Relaxed structures: Ba2CaPt7Al2

In Ba2CaPt7Al2, one Al atom in 6 was replaced by Ga or Cd. All runs used one cell of 36 atoms, in which the atoms and the lattice relaxed.

Ba2CaPt7Al2 (C2/m), relaxed in r2SCAN:
{"group": "C2/m", "cell": {"a": 9.753, "b": 5.634, "c": 9.199, "beta": 110.72}, "sites": [["Al", "4i", 0.1681, 0.5, 0.0039], ["Ba", "4i", 0.1403, 0, 0.4213], ["Ca", "2a", 0, 0, 0], ["Pt", "2d", 0, 0.5, 0.5], ["Pt", "4i", 0.071, 0.5, 0.2193], ["Pt", "8j", 0.176, 0.2533, 0.7808]]}

Ba2CaPt7Al2 (C2/m), relaxed in PBEsol:
{"group": "C2/m", "cell": {"a": 9.673, "b": 5.588, "c": 9.101, "beta": 110.74}, "sites": [["Al", "4i", 0.1678, 0.5, 0.0027], ["Ba", "4i", 0.1407, 0, 0.4223], ["Ca", "2a", 0, 0, 0], ["Pt", "2d", 0, 0.5, 0.5], ["Pt", "4i", 0.0727, 0.5, 0.2233], ["Pt", "8j", 0.175, 0.2526, 0.7767]]}

Ba2CaPt7Al2 (C2/m), relaxed in HSE06:
{"group": "C2/m", "cell": {"a": 9.76, "b": 5.638, "c": 9.166, "beta": 110.78}, "sites": [["Al", "4i", 0.1682, 0.5, 0.0038], ["Ba", "4i", 0.1401, 0, 0.4205], ["Ca", "2a", 0, 0, 0], ["Pt", "2d", 0, 0.5, 0.5], ["Pt", "4i", 0.071, 0.5, 0.2193], ["Pt", "8j", 0.1761, 0.2531, 0.7807]]}

Ga substituting for Al in Ba2CaPt7Al2 (C2/m), 1 in 6, relaxed in r2SCAN:
36
Lattice="2.817 -1.6264 -8.6075 -0.0026 -9.7592 -0.0007 -8.4478 4.8773 0.0015" pbc="T T T"
Al -2.815 -4.856 -8.573
Al 2.795 -4.893 -8.573
Al 0.024 -0.014 -8.574
Ca -5.604 3.235 -8.604
Pt 1.426 -8.936 -6.716
Pt -2.819 -6.517 -6.719
Pt -4.243 -4.054 -6.715
Pt -1.391 -4.052 -6.714
Pt 1.387 -4.057 -6.716
Pt -5.637 -1.651 -6.713
Pt 0.001 -1.649 -6.715
Pt -4.216 0.817 -6.718
Pt -1.415 0.817 -6.713
Ba -0.008 -6.51 -4.985
Ba -2.817 -1.62 -4.984
Ba -5.626 3.248 -4.979
Pt -5.632 -3.263 -4.296
Pt 0.007 -3.25 -4.297
Pt -2.824 1.63 -4.304
Ba -2.815 -4.878 -3.628
Ba -5.633 -0.005 -3.627
Ba 0.001 -0.001 -3.627
Pt -1.418 -7.337 -1.889
Pt -0.009 -4.864 -1.886
Pt -5.631 -4.845 -1.9
Pt -1.399 -2.454 -1.887
Pt -7.025 -2.443 -1.886
Pt -4.243 -2.442 -1.885
Pt -2.805 0.015 -1.888
Pt -7.07 2.418 -1.899
Pt -4.19 2.419 -1.902
Al -0.005 -6.506 -0.029
Ca -2.844 -4.894 -0.001
Al -2.819 -1.625 -0.028
Ca -5.634 0.028 0
Ga -5.63 3.251 -0.046

Ga substituting for Al in Ba2CaPt7Al2 (C2/m), 1 in 6, relaxed in PBEsol:
36
Lattice="2.7915 -1.6117 -8.5144 -0.0027 -9.6782 0.0006 -8.3775 4.8367 -0.0012" pbc="T T T"
Al 2.773 -4.851 -8.491
Al -2.793 -4.818 -8.492
Al 0.02 -0.012 -8.492
Ca -5.56 3.21 -8.513
Pt 1.407 -8.863 -6.608
Pt -2.798 -6.458 -6.613
Pt -4.207 -4.022 -6.61
Pt -1.386 -4.02 -6.607
Pt 1.377 -4.024 -6.609
Pt -5.592 -1.631 -6.608
Pt -0.001 -1.629 -6.609
Pt -4.186 0.81 -6.613
Pt -1.404 0.81 -6.608
Ba -0.008 -6.455 -4.921
Ba -2.794 -1.607 -4.921
Ba -5.581 3.222 -4.918
Pt -5.586 -3.234 -4.253
Pt 0.005 -3.223 -4.252
Pt -2.799 1.616 -4.259
Ba -2.793 -4.838 -3.598
Ba -5.587 -0.004 -3.599
Ba 0 0 -3.596
Pt -1.404 -7.272 -1.902
Pt -5.585 -4.813 -1.913
Pt -0.007 -4.827 -1.901
Pt -6.969 -2.423 -1.902
Pt -4.203 -2.422 -1.901
Pt -1.389 -2.431 -1.901
Pt -2.784 0.011 -1.903
Pt -7.004 2.402 -1.913
Pt -4.162 2.403 -1.915
Al -0.005 -6.451 -0.018
Ca -2.819 -4.853 0
Al -2.796 -1.611 -0.019
Ca -5.587 0.027 -0.001
Ga -5.584 3.224 -0.035

Ga substituting for Al in Ba2CaPt7Al2 (C2/m), 1 in 6, relaxed in HSE06:
36
Lattice="2.8167 -1.6262 -8.5719 -0.0029 -9.7671 0.0009 -8.4542 4.881 -0.0017" pbc="T T T"
Ca -5.618 3.244 -8.572
Al -2.819 -4.868 -8.539
Al 2.803 -4.892 -8.538
Al 0.016 -0.009 -8.54
Pt 1.423 -8.943 -6.688
Pt -2.824 -6.519 -6.685
Pt -4.248 -4.056 -6.69
Pt -1.396 -4.054 -6.687
Pt 1.386 -4.06 -6.689
Pt -5.644 -1.65 -6.688
Pt -0.001 -1.648 -6.688
Pt -4.224 0.819 -6.686
Pt -1.417 0.818 -6.681
Ba -0.009 -6.514 -4.969
Ba -2.82 -1.621 -4.97
Ba -5.632 3.252 -4.968
Pt -5.637 -3.264 -4.282
Pt 0.005 -3.253 -4.281
Pt -2.826 1.632 -4.286
Ba -2.818 -4.881 -3.608
Ba -5.639 -0.005 -3.608
Ba 0 0 -3.607
Pt -1.418 -7.343 -1.881
Pt -0.009 -4.869 -1.878
Pt -5.637 -4.85 -1.898
Pt -1.401 -2.456 -1.879
Pt -7.031 -2.445 -1.88
Pt -4.245 -2.444 -1.879
Pt -2.807 0.013 -1.881
Pt -7.075 2.42 -1.899
Pt -4.194 2.421 -1.899
Al -0.006 -6.51 -0.027
Ca -2.838 -4.894 0
Al -2.822 -1.626 -0.028
Ca -5.638 0.019 -0.001
Ga -5.636 3.254 -0.046

Cd substituting for Al in Ba2CaPt7Al2 (C2/m), 1 in 6, relaxed in r2SCAN:
36
Lattice="2.8245 -1.6307 -8.6717 -0.0033 -9.7686 -0.0041 -8.4549 4.8814 0.0081" pbc="T T T"
Ca 0.066 -6.484 -8.66
Ca -2.81 -1.702 -8.656
Cd -2.818 1.627 -8.662
Al -2.815 -4.969 -8.639
Al -5.562 0.035 -8.635
Al -0.062 0.036 -8.646
Pt 1.424 -8.938 -6.817
Pt -4.237 -4.066 -6.803
Pt -1.387 -4.069 -6.8
Pt 1.4 -4.066 -6.807
Pt -5.628 -1.651 -6.796
Pt -0.006 -1.651 -6.813
Pt -2.809 -6.488 -6.587
Pt -4.244 0.789 -6.583
Pt -1.379 0.796 -6.583
Ba -5.655 3.265 -5.052
Ba 0.025 -6.501 -5.008
Ba -2.815 -1.659 -5.004
Pt -5.636 -3.257 -4.367
Pt -0.001 -3.26 -4.371
Pt -2.807 1.62 -4.301
Ba -2.811 -4.88 -3.633
Ba -5.638 -0.013 -3.629
Ba 0.003 -0.002 -3.647
Pt -5.638 -4.831 -2.034
Pt -7.093 2.411 -2.03
Pt -4.188 2.418 -2.031
Pt -1.42 -7.348 -1.889
Pt -0.015 -4.861 -1.886
Pt -1.398 -2.458 -1.885
Pt -7.028 -2.448 -1.881
Pt -4.256 -2.444 -1.882
Pt -2.804 0.017 -1.885
Al 0.003 -6.507 -0.045
Al -2.822 -1.636 -0.041
Ca -0.068 0.039 -0.026

Cd substituting for Al in Ba2CaPt7Al2 (C2/m), 1 in 6, relaxed in PBEsol:
36
Lattice="2.799 -1.616 -8.5776 -0.0027 -9.6852 -0.0029 -8.3836 4.8403 0.0058" pbc="T T T"
Ca 0.057 -6.434 -8.564
Al -2.793 -4.926 -8.558
Ca -2.786 -1.678 -8.561
Al -5.517 0.037 -8.555
Al -0.064 0.037 -8.561
Cd -2.799 1.616 -8.562
Pt 1.409 -8.864 -6.705
Pt -4.199 -4.031 -6.693
Pt -1.382 -4.034 -6.691
Pt 1.389 -4.033 -6.696
Pt -5.584 -1.631 -6.688
Pt -0.005 -1.633 -6.702
Pt -2.786 -6.43 -6.49
Pt -4.211 0.783 -6.487
Pt -1.369 0.79 -6.49
Ba -5.606 3.237 -4.991
Ba 0.023 -6.446 -4.944
Ba -2.793 -1.642 -4.941
Pt -5.589 -3.223 -4.319
Pt -0.006 -3.234 -4.322
Pt -2.779 1.605 -4.249
Ba -2.788 -4.836 -3.602
Ba -5.592 -0.012 -3.599
Ba 0.003 -0.002 -3.617
Pt -5.59 -4.803 -2.043
Pt -7.022 2.398 -2.04
Pt -4.164 2.404 -2.033
Pt -1.407 -7.28 -1.9
Pt -0.009 -4.823 -1.903
Pt -6.971 -2.428 -1.901
Pt -4.214 -2.426 -1.9
Pt -1.385 -2.434 -1.904
Pt -2.785 0.013 -1.897
Al 0.005 -6.451 -0.035
Al -2.797 -1.624 -0.032
Ca -0.063 0.037 -0.025

Cd substituting for Al in Ba2CaPt7Al2 (C2/m), 1 in 6, relaxed in HSE06:
36
Lattice="2.8291 -1.6334 -8.635 -0.0042 -9.779 -0.0054 -8.4626 4.8859 0.0107" pbc="T T T"
Ca 0.068 -6.493 -8.624
Al -2.817 -4.981 -8.604
Ca -2.809 -1.705 -8.619
Al -5.561 0.037 -8.599
Al -0.063 0.036 -8.608
Cd -2.823 1.63 -8.617
Pt 1.428 -8.95 -6.79
Pt -4.238 -4.071 -6.773
Pt -1.391 -4.074 -6.775
Pt 1.402 -4.073 -6.779
Pt -5.634 -1.652 -6.769
Pt -0.001 -1.655 -6.785
Pt -2.811 -6.49 -6.547
Pt -4.252 0.786 -6.541
Pt -1.373 0.793 -6.547
Ba 0.025 -6.509 -4.995
Ba -2.817 -1.66 -4.99
Ba -5.656 3.266 -5.031
Pt -5.642 -3.258 -4.351
Pt -0.003 -3.264 -4.356
Pt -2.803 1.618 -4.277
Ba -2.815 -4.889 -3.609
Ba -5.641 -0.011 -3.604
Ba 0.005 -0.003 -3.625
Pt -5.643 -4.835 -2.027
Pt -7.101 2.412 -2.022
Pt -4.191 2.42 -2.017
Pt -1.42 -7.356 -1.881
Pt -0.014 -4.867 -1.882
Pt -1.4 -2.461 -1.883
Pt -7.036 -2.45 -1.877
Pt -4.259 -2.447 -1.876
Pt -2.807 0.015 -1.876
Al 0.004 -6.514 -0.047
Al -2.824 -1.64 -0.041
Ca -0.071 0.041 -0.025
